Relaxed structures: Pnma Cr3C2(001) on Fm-3m Cu(110)

3 cells of Cr3C2(001) on 5 of Cu(110), with [1-10] along [1-11]; the film is strained by +1.9% and −2.8% in the plane and +0.6% along its normal. The learned potential PET-MAD placed the film on the substrate, for up to three pairs of terminations. DFT then relaxed up to 6 Å on each side of the interface, with the rest of the substrate held and the rest of the film rigid, and the same atoms of each slab alone.

The interface (24 C, 36 Cr and 50 Cu atoms), relaxed in r2SCAN+rVV10:
110
Lattice="-5.0479 3.5694 0 -2.5239 -7.1388 0 0 0 35.84" pbc="T T F"
Cu -3.782 -5.356 6.584
Cu -6.306 -1.787 6.584
Cu -3.782 -1.787 6.584
Cu -1.258 -1.787 6.584
Cu -3.782 1.783 6.584
Cu -7.568 -3.571 7.719
Cu -5.044 -3.571 7.719
Cu -2.52 -3.571 7.719
Cu -5.044 -0.002 7.719
Cu -2.52 -0.002 7.719
Cu -3.781 -5.354 9.017
Cu -6.305 -1.784 9.017
Cu -3.781 -1.784 9.017
Cu -1.257 -1.784 9.017
Cu -3.781 1.785 9.017
Cu -5.047 -3.57 10.252
Cu -2.523 -3.57 10.252
Cu -5.046 0 10.252
Cu -2.523 0 10.252
Cu -5.046 3.569 10.252
Cu -3.786 -5.354 11.49
Cu -6.31 -1.785 11.49
Cu -3.786 -1.785 11.49
Cu -1.262 -1.785 11.49
Cu -3.786 1.785 11.49
Cu -5.046 -3.582 12.739
Cu -2.525 -3.563 12.735
Cu -5.053 0.018 12.755
Cu -2.53 0.007 12.763
Cu -5.043 3.553 12.767
Cu -3.773 -5.381 14.004
Cu -6.308 -1.787 13.984
Cu -3.79 -1.768 13.998
Cu -1.276 -1.762 14.04
Cu -3.786 1.779 14.061
Cu -5.047 -3.584 15.194
Cu -2.52 -3.577 15.205
Cu -5.047 0.029 15.256
Cu -2.539 0.029 15.318
Cu -5.038 3.539 15.308
Cu -3.84 -5.362 16.506
Cu -6.285 -1.818 16.467
Cu -3.745 -1.768 16.486
Cu -1.243 -1.768 16.608
Cu -3.81 1.836 16.855
Cu -2.465 -3.653 17.625
Cu -4.919 -3.51 17.598
Cu -5.055 -0.06 17.693
Cu -2.614 -6.917 17.807
Cu -2.563 -0.111 17.864
Cr -1.004 -1.539 19.431
Cr -3.578 -2.61 19.521
Cr -3.836 -5.115 19.588
Cr -6.074 -3.893 19.591
Cr -3.863 0.859 19.721
Cr -6.363 -0.384 19.764
C -2.872 -6.892 19.936
C -2.822 -0.928 19.96
C -5.372 -2.165 20.116
C -2.883 -4.003 20.97
C -5.381 0.757 21.014
C -2.818 1.933 20.999
Cr -1.894 0.21 21.249
Cr -6.981 -2.171 21.269
Cr -4.405 -0.955 21.288
Cr -4.707 -3.411 21.636
Cr -2.185 -2.22 21.61
Cr -4.734 2.529 21.637
C -3.229 -6.221 22.791
C -5.757 -1.452 22.806
C -3.215 -0.27 22.791
Cr -2.71 -4.247 23.054
Cr -5.237 0.508 23.071
Cr -2.7 1.701 23.052
Cr -6.49 -3.072 23.615
Cr -3.962 -1.882 23.616
Cr -1.445 -0.69 23.615
C -4.48 -3.846 23.904
C -1.963 -2.652 23.904
C -4.475 2.097 23.904
Cr -3.452 -5.785 25.041
Cr -5.976 -1.026 25.041
Cr -3.452 0.164 25.041
Cr -5.674 -4.569 25.424
Cr -3.15 -3.38 25.424
Cr -5.674 1.38 25.424
C -6.645 -2.804 25.64
C -4.121 -1.614 25.64
C -1.597 -0.424 25.64
C -4.161 -4.451 26.781
C -1.637 -3.261 26.781
C -4.161 1.498 26.781
Cr -5.123 -2.703 27.002
Cr -2.599 -1.513 27.002
Cr -5.123 3.246 27.002
Cr -2.281 -5.081 27.248
Cr -4.804 -0.322 27.248
Cr -2.281 0.868 27.248
C -6.259 -3.532 28.566
C -3.735 -2.342 28.566
C -1.211 -1.152 28.566
Cr -4.257 -4.247 28.777
Cr -1.733 -3.057 28.777
Cr -4.257 1.702 28.777
Cr -3.097 -6.546 29.182
Cr -5.62 -1.787 29.182
Cr -3.097 -0.597 29.182
C -2.442 -4.747 29.333
C -4.966 0.012 29.333
C -2.442 1.202 29.333

The strained slab of Pnma Cr3C2(001) alone (24 C and 36 Cr atoms), relaxed in r2SCAN+rVV10:
60
Lattice="-5.0479 3.5694 0 -2.5239 -7.1388 0 0 0 23.04" pbc="T T F"
Cr -6.061 -3.891 6.637
Cr -3.537 -2.701 6.637
Cr -1.013 -1.512 6.637
Cr -3.86 -5.1 6.831
Cr -6.383 -0.341 6.831
Cr -3.86 0.849 6.831
C -2.865 -6.88 7.048
C -5.388 -2.121 7.048
C -2.865 -0.931 7.048
C -2.86 -4.007 8.087
C -5.384 0.752 8.087
C -2.86 1.942 8.088
Cr -6.954 -2.168 8.354
Cr -4.431 -0.978 8.354
Cr -1.907 0.211 8.354
Cr -4.729 -3.394 8.687
Cr -2.205 -2.204 8.687
Cr -4.729 2.555 8.687
C -3.236 -6.21 9.874
C -5.76 -1.451 9.874
C -3.236 -0.261 9.873
Cr -2.723 -4.233 10.142
Cr -5.247 0.526 10.142
Cr -2.723 1.716 10.142
Cr -6.504 -3.054 10.705
Cr -3.98 -1.865 10.705
Cr -1.456 -0.675 10.705
C -4.495 -3.832 10.988
C -1.971 -2.642 10.988
C -4.495 2.118 10.988
Cr -3.462 -5.775 12.127
Cr -5.986 -1.016 12.127
Cr -3.462 0.174 12.127
Cr -5.685 -4.559 12.51
Cr -3.161 -3.369 12.51
Cr -5.685 1.39 12.51
C -6.656 -2.793 12.726
C -4.132 -1.603 12.726
C -1.608 -0.413 12.726
C -4.171 -4.441 13.867
C -1.647 -3.251 13.867
C -4.171 1.508 13.867
Cr -5.133 -2.692 14.088
Cr -2.61 -1.502 14.088
Cr -5.133 3.257 14.088
Cr -2.291 -5.071 14.334
Cr -4.815 -0.311 14.334
Cr -2.291 0.878 14.334
C -6.269 -3.521 15.652
C -3.745 -2.331 15.652
C -1.222 -1.142 15.652
Cr -4.267 -4.236 15.864
Cr -1.744 -3.046 15.864
Cr -4.267 1.713 15.864
Cr -3.107 -6.536 16.268
Cr -5.631 -1.776 16.268
Cr -3.107 -0.587 16.268
C -2.452 -4.736 16.419
C -4.976 0.023 16.419
C -2.452 1.213 16.419

The interface (24 C, 36 Cr and 50 Cu atoms), relaxed in r2SCAN+rVV10:
110
Lattice="-5.0479 3.5694 0 -2.5239 -7.1388 0 0 0 35.84" pbc="T T F"
Cu -3.782 -5.356 6.528
Cu -6.306 -1.787 6.528
Cu -3.782 -1.787 6.528
Cu -1.258 -1.787 6.528
Cu -3.782 1.783 6.528
Cu -7.568 -3.571 7.663
Cu -5.044 -3.571 7.663
Cu -2.52 -3.571 7.663
Cu -5.044 -0.002 7.663
Cu -2.52 -0.002 7.663
Cu -3.781 -5.354 8.96
Cu -6.305 -1.784 8.96
Cu -3.781 -1.784 8.96
Cu -1.257 -1.784 8.96
Cu -3.781 1.785 8.96
Cu -5.047 -3.57 10.195
Cu -2.523 -3.57 10.195
Cu -5.046 0 10.195
Cu -2.523 0 10.195
Cu -5.046 3.569 10.195
Cu -3.786 -5.354 11.434
Cu -6.31 -1.785 11.434
Cu -3.786 -1.785 11.434
Cu -1.262 -1.785 11.434
Cu -3.786 1.785 11.434
Cu -2.522 -7.13 12.706
Cu -5.044 -3.58 12.711
Cu -2.519 -3.585 12.692
Cu -5.048 0 12.681
Cu -2.526 0.016 12.697
Cu -3.783 -1.795 13.917
Cu -1.272 -1.777 13.918
Cu -3.775 -5.356 13.985
Cu -6.296 -1.798 13.969
Cu -3.795 1.798 13.961
Cu -7.568 -3.561 15.233
Cu -2.528 -3.585 15.197
Cu -5.047 0.009 15.152
Cu -2.522 0.029 15.189
Cu -5.053 -3.608 15.25
Cu -3.812 -1.788 16.362
Cu -1.237 -1.77 16.383
Cu -6.337 -1.786 16.498
Cu -3.802 -5.377 16.634
Cu -3.739 1.779 16.554
Cu -2.502 -3.528 17.649
Cu -2.589 -0.191 17.628
Cu -5.133 0.059 17.58
Cu -5.006 3.516 17.72
Cu -4.953 -3.418 17.76
C -4.842 -2.317 19.546
Cr -6.691 -1.628 19.55
C -2.318 -1.092 19.522
C -7.37 -3.451 19.643
Cr -4.18 -0.489 19.683
Cr -1.688 0.768 19.659
Cr -5.554 1.937 20.034
Cr -5.563 -4.006 20.12
Cr -3.025 -2.81 20.055
C -3.526 -4.71 20.393
C -6.051 0.025 20.397
C -3.543 1.235 20.392
Cr -2.49 -6.727 21.639
Cr -4.997 -1.967 21.629
Cr -2.466 -0.782 21.621
Cr -4.692 -5.527 21.903
Cr -2.168 -4.34 21.878
Cr -4.695 0.424 21.891
C -5.655 -3.752 22.138
C -3.126 -2.571 22.114
C -0.606 -1.385 22.11
C -5.688 -0.671 23.249
C -3.163 0.518 23.245
C -3.162 -5.427 23.252
Cr -4.113 -3.66 23.463
Cr -1.595 -2.472 23.459
Cr -4.123 2.288 23.467
Cr -6.343 -2.46 23.814
Cr -3.824 -1.267 23.812
Cr -1.297 -0.08 23.817
C -5.308 -4.403 24.991
C -2.784 -3.213 24.991
C -5.308 1.546 24.991
Cr -3.301 -5.181 25.261
Cr -5.825 -0.421 25.261
Cr -3.301 0.768 25.261
Cr -4.571 -2.793 25.819
Cr -2.047 -1.603 25.819
Cr -4.571 3.156 25.819
C -6.571 -2.022 26.09
C -4.047 -0.833 26.09
C -1.523 0.357 26.09
Cr -5.066 -4.855 27.265
Cr -2.543 -3.666 27.265
Cr -5.066 1.094 27.265
Cr -2.857 -6.078 27.646
Cr -5.381 -1.319 27.646
Cr -2.857 -0.129 27.646
C -4.416 -3.045 27.872
C -1.892 -1.855 27.872
C -4.416 2.904 27.872
C -1.884 -4.931 28.905
C -4.408 -0.172 28.905
C -1.884 1.018 28.905
Cr -5.94 -3.157 29.155
Cr -3.416 -1.967 29.155
Cr -0.892 -0.777 29.155
Cr -3.731 -4.351 29.338
Cr -1.207 -3.161 29.338
Cr -3.731 1.598 29.338

The strained slab of Pnma Cr3C2(001) alone (24 C and 36 Cr atoms), relaxed in r2SCAN+rVV10:
60
Lattice="-5.0479 3.5694 0 -2.5239 -7.1388 0 0 0 23.04" pbc="T T F"
C -7.409 -3.403 6.666
C -4.885 -2.213 6.666
C -2.362 -1.023 6.666
Cr -6.749 -1.62 6.812
Cr -4.225 -0.43 6.812
Cr -1.701 0.759 6.812
Cr -5.59 -3.911 7.181
Cr -3.066 -2.721 7.181
Cr -0.542 -1.531 7.181
C -3.6 -4.612 7.403
C -6.124 0.147 7.403
C -3.6 1.337 7.403
Cr -2.494 -6.698 8.744
Cr -5.018 -1.939 8.744
Cr -2.494 -0.749 8.744
Cr -4.713 -5.497 8.952
Cr -2.189 -4.307 8.952
Cr -4.713 0.452 8.952
C -5.667 -3.739 9.202
C -3.143 -2.549 9.202
C -0.62 -1.359 9.202
C -3.189 -5.392 10.319
C -5.713 -0.633 10.319
C -3.189 0.557 10.319
Cr -4.145 -3.627 10.542
Cr -1.621 -2.437 10.542
Cr -4.145 2.322 10.542
Cr -6.37 -2.422 10.914
Cr -3.846 -1.232 10.914
Cr -1.322 -0.042 10.914
C -5.335 -4.363 12.069
C -2.811 -3.173 12.069
C -5.335 1.586 12.069
Cr -3.328 -5.14 12.34
Cr -5.852 -0.381 12.34
Cr -3.328 0.809 12.34
Cr -4.598 -2.753 12.898
Cr -2.074 -1.563 12.898
Cr -4.598 3.196 12.898
C -6.598 -1.982 13.168
C -4.074 -0.792 13.168
C -1.55 0.397 13.168
Cr -5.093 -4.815 14.344
Cr -2.569 -3.625 14.344
Cr -5.093 1.134 14.344
Cr -2.883 -6.038 14.725
Cr -5.407 -1.279 14.725
Cr -2.883 -0.089 14.725
C -4.443 -3.004 14.951
C -1.919 -1.814 14.951
C -4.443 2.945 14.951
C -1.91 -4.89 15.984
C -4.434 -0.131 15.984
C -1.91 1.059 15.984
Cr -5.966 -3.117 16.234
Cr -3.443 -1.927 16.234
Cr -0.919 -0.737 16.234
Cr -3.758 -4.31 16.417
Cr -1.234 -3.12 16.417
Cr -3.758 1.639 16.417
